Relaxed crystal structures

ZrTaCo2 (Cmcm), relaxed in PBEsol:
{"group": "Cmcm", "cell": {"a": 3.202, "b": 18.321, "c": 4.065}, "sites": [["Ta", "4c", 0, 0.0594, 0.25], ["Co", "4c", 0, 0.4459, 0.25], ["Zr", "4c", 0, 0.8081, 0.25], ["Co", "4c", 0, 0.6612, 0.25]]}

ZrTaCo2 (P21/m), relaxed in PBEsol:
{"group": "P2_1/m", "cell": {"a": 5.802, "b": 4.048, "c": 5.016, "beta": 92}, "sites": [["Zr", "2e", 0.1759, 0.25, 0.143], ["Ta", "2e", 0.6726, 0.25, 0.3684], ["Co", "2e", 0.0615, 0.25, 0.6469], ["Co", "2e", 0.5306, 0.25, 0.8329]]}

ZrTaCo2 (Pmmn), relaxed in PBEsol:
{"group": "Pmmn", "origin": 2, "cell": {"a": 3.08, "b": 3.961, "c": 9.666}, "sites": [["Zr", "2a", 0.25, 0.25, 0.1147], ["Ta", "2b", 0.25, 0.75, 0.3941], ["Co", "2a", 0.25, 0.25, 0.8251], ["Co", "2b", 0.25, 0.75, 0.6503]]}

ZrTaCo2 (P21/m), relaxed in PBEsol:
{"group": "P2_1/m", "cell": {"a": 6.299, "b": 3.946, "c": 4.996, "beta": 107.73}, "sites": [["Ta", "2e", 0.068, 0.25, 0.284], ["Zr", "2e", 0.5719, 0.25, 0.2806], ["Co", "2e", 0.183, 0.25, 0.8181], ["Co", "2e", 0.7306, 0.25, 0.8291]]}
